Relaxed surfaces of ZrMoC2 (P63/mmc)

Miller indices refer to the conventional cell with roughly a = 3.1 Å, c = 10.6 Å. A slab's termination, or an adsorbate's site, needn't be the most stable one. Unless it was free, the lattice is the bulk crystal's, which may come from another functional.

A (10-10) slab (16 C, 8 Mo and 8 Zr atoms), relaxed in r2SCAN:
32
Lattice="3.1509 0 0 0 10.6287 0 0 0 26.8247" pbc="T T F"
Mo 1.575 2.657 7.789
C 0 1.371 8.414
C 0 3.944 8.414
Zr 1.575 5.319 9.326
Zr 1.575 10.624 9.326
C 0 6.722 10.191
C 0 9.221 10.191
Mo 0 2.657 10.265
C 1.575 1.383 11.115
C 1.575 3.932 11.115
Mo 1.575 7.972 11.087
Zr 0 5.341 12.052
Zr 0 10.602 12.052
Mo 1.575 2.657 12.957
C 1.575 6.726 12.951
C 1.575 9.217 12.951
C 0 1.411 13.874
C 0 3.903 13.874
Mo 0 7.972 13.868
Zr 1.575 0.027 14.772
Zr 1.575 5.288 14.772
Mo 0 2.657 15.738
C 0 6.697 15.71
C 0 9.246 15.71
C 1.575 1.408 16.634
C 1.575 3.906 16.634
Mo 1.575 7.972 16.559
Zr 0 0.005 17.498
Zr 0 5.309 17.498
C 1.575 6.685 18.411
C 1.575 9.258 18.411
Mo 0 7.972 19.036

A (10-12) slab (20 C, 10 Mo and 10 Zr atoms), relaxed in r2SCAN:
40
Lattice="3.1509 0 0 0 11.948 0 0 0 27.6127" pbc="T T F"
C 0 2.217 7.651
Mo 0 0.693 8.722
C 1.575 11.068 8.674
Zr 1.575 3.353 8.78
Zr 0 9.521 8.94
C 1.575 7.636 9.123
Mo 0 6.367 9.536
C 1.575 1.422 9.99
C 0 4.308 10.27
Mo 1.575 11.365 11.03
C 0 9.874 11.177
Zr 0 2.28 11.367
Zr 1.575 8.255 11.405
C 0 6.554 11.556
Mo 1.575 4.987 11.755
C 0 0.151 12.378
C 1.575 3.083 12.826
Mo 0 10.149 13.409
C 1.575 8.632 13.652
Zr 1.575 0.988 13.806
Zr 0 6.962 13.806
C 1.575 5.293 13.961
Mo 0 3.776 14.204
C 1.575 10.841 14.787
C 0 1.826 15.235
Mo 1.575 8.938 15.857
C 0 7.37 16.056
Zr 1.575 5.67 16.208
Zr 0 11.645 16.246
C 0 4.05 16.436
Mo 1.575 2.559 16.582
C 0 9.617 17.342
C 1.575 0.555 17.623
Mo 0 7.558 18.077
C 1.575 6.288 18.489
Zr 0 4.404 18.672
Zr 1.575 10.571 18.833
Mo 0 1.284 18.891
C 1.575 2.857 18.939
C 0 11.707 19.962

A (10-11) slab (32 C, 16 Mo and 16 Zr atoms), relaxed in r2SCAN:
64
Lattice="3.1509 0 0 0 21.9468 0 0 0 25.5722" pbc="T T F"
Zr 0 5.12 7.652
Mo 1.575 2.286 8.022
Mo 0 13.24 7.982
C 0 0.852 8.207
C 1.575 11.834 8.244
C 1.575 6.241 8.688
Zr 0 10.274 8.816
C 1.575 14.384 8.849
Zr 1.575 21.275 8.751
C 0 17.926 8.946
C 0 3.379 9.008
C 0 19.412 9.033
C 1.575 8.689 9.327
Zr 0 15.74 9.825
Mo 0 7.263 9.899
Mo 1.575 18.369 10.15
Zr 1.575 4.478 10.284
Mo 1.575 12.643 10.343
Mo 0 1.658 10.365
C 1.575 0.217 10.847
C 0 11.181 10.872
C 1.575 16.609 11.318
C 0 13.661 11.443
Zr 0 20.602 11.447
C 0 5.602 11.47
Zr 1.575 9.589 11.46
C 1.575 2.644 11.626
C 0 8.019 11.993
C 1.575 19.049 12.115
Mo 1.575 6.598 12.615
Zr 1.575 14.799 12.602
Mo 0 17.587 12.625
Mo 1.575 0.967 12.948
Zr 0 3.755 12.97
Mo 0 11.956 12.957
C 0 21.452 13.457
C 1.575 10.535 13.58
C 0 15.91 13.946
C 1.575 4.893 14.129
Zr 0 8.965 14.112
C 1.575 12.952 14.102
Zr 1.575 19.899 14.125
C 0 1.945 14.254
C 1.575 7.373 14.7
C 0 18.337 14.725
Mo 0 5.911 15.229
Mo 1.575 16.896 15.208
Zr 0 14.076 15.288
Mo 0 0.186 15.422
Zr 1.575 2.814 15.747
Mo 1.575 11.291 15.674
C 0 9.865 16.245
C 1.575 21.089 16.539
C 1.575 0.628 16.626
C 1.575 15.175 16.564
C 0 4.17 16.723
Zr 1.575 8.28 16.757
Zr 0 19.226 16.822
C 0 12.313 16.885
C 0 6.72 17.328
C 1.575 17.702 17.365
Mo 1.575 5.314 17.591
Mo 0 16.268 17.55
Zr 1.575 13.434 17.92

A (10-13) slab (40 C, 20 Mo and 20 Zr atoms), relaxed in r2SCAN:
80
Lattice="6.3018 0 0 1.5755 13.4159 0 0 0 25.8093" pbc="T T F"
Zr 6.303 4.195 7.59
C 3.151 1.521 8.129
C 6.305 2.092 8.101
C 3.15 8.239 8.411
C 6.302 8.304 8.465
Mo 1.539 6.938 8.648
Mo 4.761 6.941 8.646
Zr 1.577 10.145 8.609
Zr 4.726 10.174 8.586
C 3.117 11.771 8.623
C 6.337 11.767 8.62
Mo 1.579 13.3 8.873
Mo 4.727 13.29 8.928
C 1.564 4.781 8.965
C 4.738 4.782 8.963
Zr 1.617 2.549 9.544
Zr 4.687 2.547 9.542
C 1.553 0.306 10.298
C 4.75 0.304 10.295
Mo 3.152 5.163 10.511
Mo 6.301 5.2 10.566
C 1.572 6.775 10.64
C 4.73 6.776 10.638
Zr 3.153 8.471 10.789
Zr 6.3 8.484 10.81
C 4.724 10.111 10.836
C 1.578 10.105 10.855
Mo 3.143 11.603 10.948
Mo 6.31 11.605 10.948
C 3.152 3.11 11.191
C 6.301 3.11 11.191
Zr 3.151 0.889 11.818
Zr 6.303 0.911 11.81
C 1.572 12.063 12.423
C 4.73 12.059 12.421
Mo 1.573 3.543 12.708
Mo 4.729 3.539 12.71
C 3.151 5.077 12.726
C 6.302 5.073 12.756
Zr 1.575 6.756 12.905
Zr 4.726 6.756 12.905
C 3.151 8.438 13.054
C 6.302 8.434 13.083
Mo 1.577 9.968 13.102
Mo 4.724 9.972 13.099
C 1.579 1.448 13.387
C 4.723 1.452 13.388
Zr 3.15 12.6 13.999
Zr 6.302 12.622 13.992
C 3.152 10.401 14.618
C 6.3 10.401 14.618
Mo 3.143 1.906 14.862
Mo 6.31 1.908 14.861
C 1.573 3.406 14.954
C 4.729 3.4 14.973
Zr 3.153 5.027 14.999
Zr 6.3 5.041 15.02
C 1.579 6.736 15.169
C 4.722 6.735 15.172
Mo 3.152 8.311 15.243
Mo 6.301 8.348 15.299
C 1.597 13.205 15.511
C 4.703 13.207 15.514
Zr 1.534 10.962 16.266
Zr 4.765 10.964 16.267
C 1.587 8.731 16.845
C 4.714 8.729 16.846
Mo 1.572 0.212 16.936
Mo 4.725 0.221 16.881
C 3.116 1.745 17.189
C 6.335 1.74 17.186
Zr 4.727 3.337 17.223
Zr 1.574 3.366 17.201
Mo 1.612 6.573 17.162
Mo 4.692 6.57 17.164
C 3.151 5.207 17.344
C 6.303 5.272 17.398
C 3.148 11.419 17.709
C 6.301 11.99 17.68
Zr 3.15 9.316 18.219

A (20-23) slab (32 C, 16 Mo and 16 Zr atoms), relaxed in r2SCAN with the first 29 atoms held:
64
Lattice="3.1509 0 0 1.5755 22.7793 0 0 0 26.6461" pbc="T T F"
C 1.575 2.013 11.345
Mo 1.575 12.071 11.32
Zr 3.151 14.878 11.426
C 3.151 4.964 11.507
Mo 1.575 17.685 11.532
C 3.151 10.577 11.719
Zr 1.575 8.938 12.062
C 3.151 7.299 12.406
Mo 1.575 0.191 12.593
C 3.151 12.912 12.618
Zr 3.151 2.998 12.699
Mo 1.575 5.805 12.805
C 1.575 15.863 12.78
C 1.575 21.476 12.992
Zr 3.151 19.837 13.336
C 1.575 18.198 13.679
C 3.151 1.032 13.891
Mo 3.151 11.091 13.866
Zr 1.575 13.897 13.972
C 1.575 3.983 14.053
Mo 3.151 16.704 14.078
C 1.575 9.596 14.265
Zr 3.151 7.957 14.609
C 1.575 6.318 14.952
Mo 1.575 21.99 15.139
Zr 1.575 2.017 15.246
C 1.575 11.931 15.165
C 3.151 14.883 15.326
Mo 3.151 4.824 15.352
C 3.151 14.49 7.704
Mo 1.575 1.975 7.758
C 3.151 0.548 7.872
Zr 3.151 21.744 8.264
C 1.575 20.002 8.626
Zr 1.575 15.73 8.74
C 3.151 2.98 8.796
Mo 3.151 13.073 8.914
C 1.575 11.501 9.039
Mo 3.151 18.748 9.182
Zr 3.151 9.998 9.511
C 1.575 8.128 9.85
Mo 3.151 1.137 10.066
Zr 1.575 3.964 10.086
C 1.575 13.927 10.106
C 3.151 16.813 10.131
Mo 3.151 6.916 10.409
C 3.151 22.447 10.411
Zr 1.575 20.856 10.829
C 3.151 19.203 11.145
C 3.151 20.512 15.54
Zr 1.575 18.812 15.895
Mo 1.575 9.99 16.257
C 3.151 17.266 16.351
C 1.575 0.085 16.503
C 3.151 2.975 16.549
Mo 1.575 15.7 16.502
Zr 3.151 13.037 16.643
C 3.151 8.783 16.815
Zr 1.575 6.897 17.163
C 3.151 5.394 17.637
C 1.575 14.242 17.682
Zr 3.151 1.139 17.829
Mo 1.575 3.806 17.76
C 1.575 2.381 18.943

A (20-21) slab (32 C, 16 Mo and 16 Zr atoms), relaxed in r2SCAN with the first 28 atoms held:
64
Lattice="3.1509 0 0 1.5755 21.4319 0 0 0 27.6969" pbc="T T F"
Mo 3.151 12.715 11.56
Zr 1.575 20.737 11.673
Mo 1.575 7.328 11.785
C 3.151 16.745 12.077
Zr 3.151 4.576 12.349
C 1.575 11.358 12.303
C 3.151 19.227 12.396
C 1.575 13.84 12.621
Mo 1.575 1.825 12.913
Zr 3.151 9.847 13.026
Mo 1.575 17.87 13.139
C 1.575 5.855 13.43
C 3.151 0.468 13.656
C 1.575 8.337 13.749
Zr 3.151 15.118 13.703
C 3.151 2.95 13.975
Mo 1.575 12.367 14.266
Zr 3.151 20.39 14.379
Mo 3.151 6.98 14.492
C 1.575 16.397 14.784
C 3.151 11.01 15.009
Zr 1.575 4.229 15.056
C 1.575 18.879 15.102
C 3.151 13.492 15.328
Mo 3.151 1.477 15.62
Zr 1.575 9.5 15.732
Mo 3.151 17.522 15.845
C 3.151 5.508 16.137
Mo 1.575 2.44 7.79
C 3.151 1.068 8.232
C 3.151 3.655 8.564
Zr 3.151 21.045 8.981
Mo 1.575 12.989 9.123
Zr 1.575 4.916 9.647
C 3.151 11.638 9.578
C 1.575 19.428 9.729
C 3.151 14.202 9.898
Mo 3.151 2.142 10.224
Zr 1.575 10.177 10.34
Mo 3.151 18.345 10.581
C 3.151 6.193 10.705
C 1.575 0.787 10.908
Zr 1.575 15.446 10.938
C 3.151 8.677 11.036
C 1.575 3.306 11.237
C 1.575 0.117 16.372
Zr 1.575 14.729 16.388
C 3.151 8.012 16.488
C 1.575 2.606 16.69
Mo 3.151 12.034 17.049
Zr 1.575 20.008 17.106
Mo 1.575 6.645 17.162
C 3.151 15.992 17.434
Zr 3.151 3.88 17.743
C 1.575 10.679 17.761
C 3.151 18.587 17.921
C 1.575 13.183 18.123
Zr 3.151 9.166 18.44
Mo 1.575 17.106 18.403
C 1.575 5.124 18.829
Zr 3.151 14.551 19.127
C 1.575 7.683 19.164
Mo 3.151 6.321 19.612
C 1.575 16.02 19.912

A (11-28) slab (44 C, 22 Mo and 22 Zr atoms), relaxed in r2SCAN:
88
Lattice="5.4575 0 0 0 16.487 0 0 0 25.275" pbc="T T F"
C 1.764 5.845 7.527
C 3.694 14.089 7.527
Zr 2.785 0.071 7.608
C 1.897 2.054 7.6
Zr 2.673 8.315 7.608
C 3.561 10.298 7.6
Mo 1.052 4.023 7.828
Mo 4.405 12.267 7.828
C 4.676 4.572 8.48
C 0.782 12.816 8.48
C 4.551 0.758 8.558
Zr 0.074 6.882 8.615
C 0.906 9.002 8.558
Zr 5.383 15.126 8.615
Mo 3.666 2.719 8.73
Mo 1.792 10.962 8.73
Zr 2.813 5.671 9.537
C 3.648 7.8 9.546
Zr 2.645 13.914 9.537
C 1.809 16.043 9.546
Mo 0.892 1.524 9.559
C 1.863 3.582 9.615
Mo 4.565 9.768 9.559
C 3.595 11.826 9.615
Mo 3.647 0.32 10.605
C 4.546 2.326 10.589
C 0.923 6.577 10.628
Mo 1.81 8.563 10.605
C 0.912 10.57 10.589
C 4.534 14.82 10.628
Zr 0.041 4.462 10.654
Zr 5.417 12.705 10.654
C 1.805 1.125 11.528
C 3.652 9.369 11.528
Zr 2.749 3.245 11.636
Mo 4.549 7.362 11.59
Zr 2.708 11.489 11.636
Mo 0.909 15.606 11.59
C 3.648 5.362 11.684
C 1.81 13.606 11.684
Zr 0 2.035 12.638
Mo 1.827 6.156 12.638
C 0.91 8.159 12.556
Zr 0 10.278 12.638
Mo 3.631 14.4 12.638
C 4.548 16.403 12.556
C 0.91 4.153 12.719
C 4.548 12.397 12.719
Zr 2.708 0.824 13.639
C 3.648 6.951 13.591
Zr 2.749 9.067 13.639
C 1.81 15.194 13.591
C 3.652 2.944 13.747
Mo 4.549 4.95 13.685
C 1.805 11.187 13.747
Mo 0.909 13.194 13.685
C 0.923 5.736 14.647
Zr 0.041 7.851 14.621
C 4.534 13.98 14.647
Zr 5.417 16.095 14.621
C 0.912 1.743 14.686
Mo 1.81 3.749 14.67
C 4.546 9.987 14.686
Mo 3.647 11.993 14.67
C 3.595 0.487 15.66
Mo 4.565 2.545 15.716
C 3.648 4.513 15.729
Zr 2.813 6.642 15.738
C 1.863 8.731 15.66
Mo 0.892 10.788 15.716
C 1.809 12.756 15.729
Zr 2.645 14.885 15.738
Mo 1.792 1.35 16.545
Mo 3.666 9.594 16.545
C 0.906 3.311 16.717
Zr 0.074 5.43 16.66
C 4.551 11.555 16.717
Zr 5.383 13.674 16.66
C 4.676 7.74 16.795
C 0.782 15.984 16.795
Mo 4.405 0.046 17.447
Mo 1.052 8.29 17.447
C 3.561 2.015 17.675
Zr 2.673 3.998 17.667
C 1.764 6.467 17.748
C 1.897 10.259 17.675
Zr 2.785 12.241 17.667
C 3.694 14.711 17.748

A (10-14) slab (24 C, 12 Mo and 12 Zr atoms), relaxed in r2SCAN:
48
Lattice="3.1509 0 0 0 15.2351 0 0 0 25.7877" pbc="T T F"
C 0 2.177 7.816
Mo 0 4.255 7.807
C 1.575 5.598 7.756
Zr 0 0.063 8.132
Zr 0 7.521 8.167
C 1.575 9.074 8.378
C 0 12.463 8.379
Mo 0 10.6 8.886
Mo 1.575 2.319 9.434
C 1.575 0.149 9.657
C 0 3.888 9.761
Zr 1.575 13.063 9.914
Zr 1.575 5.524 10.114
C 1.575 10.775 10.331
C 0 7.129 10.394
Mo 1.575 8.582 10.7
Mo 0 0.328 11.265
C 1.575 1.859 11.55
C 0 13.405 11.613
Zr 0 11.126 11.925
Zr 0 3.511 11.969
C 0 8.825 12.229
C 1.575 5.151 12.366
Mo 0 6.666 12.62
Mo 1.575 13.624 13.168
C 0 15.14 13.422
C 1.575 11.465 13.558
Zr 1.575 1.544 13.819
Zr 1.575 9.165 13.863
C 0 3.196 14.237
C 1.575 6.885 14.175
Mo 1.575 4.727 14.522
Mo 0 11.708 15.088
C 1.575 13.161 15.394
C 0 9.516 15.456
Zr 0 14.766 15.673
Zr 0 7.227 15.874
C 1.575 1.167 16.027
C 0 4.906 16.131
Mo 0 2.736 16.354
Mo 1.575 9.69 16.901
C 1.575 7.828 17.409
C 0 11.216 17.409
Zr 1.575 12.769 17.62
Zr 1.575 4.992 17.655
Mo 1.575 0.8 17.98
C 1.575 2.879 17.971
C 0 14.692 18.032
